Relaxed structures from a DFT study of a free-standing (001) film of 6 cation layers cut from monoclinic (P21/c) HfO2; with 2 × (O added as a peroxide) on each face per 26 Å² cell

They can include metastable forms, forms that only their symmetry keeps from distorting, and reference structures, such as a clean host or a free molecule. Many lattices were held, and may come from another functional. Learned potentials proposed many of the starting structures, and made any amorphous part.

A film (12 Hf and 28 O atoms), relaxed in r2SCAN+rVV10:
40
Lattice="5.0868 0 0 0 5.1829 0 0 0 30.6" pbc="T T F"
O 2.125 4.359 6.994
O 3.62 2.042 7.611
O 4.691 0.986 7.66
O 1.207 4.141 8.136
Hf 2.877 0.24 8.528
Hf 0.036 2.642 8.97
O 1.638 1.51 9.425
O 3.603 3.949 9.822
O 4.046 1.312 10.268
O 0.842 3.545 10.754
Hf 2.484 2.377 11.182
Hf 4.728 4.965 11.555
O 1.272 0.962 11.971
O 3.164 3.873 12.516
O 3.615 1.333 12.832
O 0.415 4.233 13.407
Hf 2.072 0.222 13.788
Hf 4.29 2.81 14.194
O 0.857 1.647 14.564
O 2.733 3.914 15.155
O 3.198 1.266 15.445
O 5.074 3.532 16.036
Hf 1.641 2.37 16.406
Hf 3.859 4.958 16.813
O 0.429 0.946 17.193
O 2.316 3.846 17.769
O 2.767 1.306 18.084
O 4.659 4.217 18.629
Hf 1.203 0.215 19.045
Hf 3.447 2.803 19.419
O 0.002 1.635 19.846
O 1.885 3.868 20.332
O 2.328 1.232 20.778
O 4.293 3.67 21.175
Hf 0.808 2.539 21.63
Hf 3.054 4.941 22.072
O 4.725 1.039 22.463
O 1.24 4.195 22.94
O 2.311 3.139 22.99
O 3.807 0.821 23.606
